Computed properties of Ba2ScGaO4F2 (I4/mmm)

Ba2ScGaO4F2 was derived from BaGaO2F (P4/mmm; itself a randomly generated crystal) by replacing 50% of the Ga by Sc in an ordered pattern.

The geometry is from LDA (VASP, 520 eV cutoff) under symmetry constraints. Values from the machine-learned potential SevenNet-l3i5 and r2SCAN+rVV10 (VASP) follow a separate relaxation.

Computing times, on virtual CPUs of a shared server
Method | k-points | One run
LDA (VASP) | 6×6×6 | 4.7 min on 1 CPU
r2SCAN+rVV10 (VASP) | 6×6×6 | 7.2 min on 16 CPUs
SevenNet-l3i5 | n/a | under 1 s on 1 CPU
One run is the wall time to compute the 10-atom cell from scratch, at fixed geometry with those k-points, plus any analysis of its bands, orbitals and charges, which differs between methods.

The crystal is tetragonal, I4/mmm (No. 139), with a = 5.634 Å, c = 8.206 Å. Its sites are O 8h (0.257, 0.257, 0); F 4e (0, 0, 0.250); Sc 2a (0, 0, 0); Ga 2b (0, 0, 1/2); Ba 4d (0, 1/2, 1/4). Sc has 2 F at 2.05 and 4 O at 2.05 Å; Ga has 2 F at 2.05 and 4 O at 1.94 Å.

At 0 K, LDA finds no imaginary vibration at the zone centre. Its LDA energy of mixing from BaGaO2F and BaScO2F in the P4/mmm structure is −26 meV/atom.

Band gap (eV): LDA gives 3.53, r2SCAN+rVV10 gives 4.07
Formation energy (eV/atom): LDA gives −3.375, SevenNet-l3i5 gives −2.967
Volume per atom (Å³): LDA gives 13.02, SevenNet-l3i5 gives 14.13, r2SCAN+rVV10 gives 13.53
Mean static permittivity: LDA gives 22.9
Bulk modulus (GPa): LDA gives 146, SevenNet-l3i5 gives 115, r2SCAN+rVV10 gives 137
Harmonic-mean electron mass (m_e): LDA gives 0.497
Mean electronic permittivity: LDA gives 4.13
Shear modulus (GPa): LDA gives 81, SevenNet-l3i5 gives 67, r2SCAN+rVV10 gives 81
Debye temperature from elasticity (K): LDA gives 506, SevenNet-l3i5 gives 467, r2SCAN+rVV10 gives 507

In LDA the gap is direct in this ordered cell; the valence edge is mainly O p.